Relaxed crystal structures

Zr2Mn3Ir (R-3m), relaxed in r2SCAN:
{"group": "R-3m", "cell": {"a": 5.131, "c": 12.894}, "sites": [["Zr", "6c", 0, 0, 0.3746], ["Mn", "9d", 0.5, 0, 0.5], ["Ir", "3a", 0, 0, 0]]}

Mn6Si2B (P-62m), relaxed in r2SCAN:
{"group": "P-62m", "cell": {"a": 6.27, "c": 2.962}, "sites": [["Mn", "3f", 0.2437, 0, 0], ["Mn", "3g", 0.6249, 0, 0.5], ["Si", "2c", "1/3", "2/3", 0], ["B", "1b", 0, 0, 0.5]]}

Zr2Mn3Ir (P63/mmc), relaxed in r2SCAN:
{"group": "P6_3/mmc", "cell": {"a": 5.14, "c": 8.612}, "sites": [["Zr", "4f", "1/3", "2/3", 0.0626], ["Ir", "2a", 0, 0, 0], ["Mn", "6h", 0.8317, 0.6634, 0.25]]}
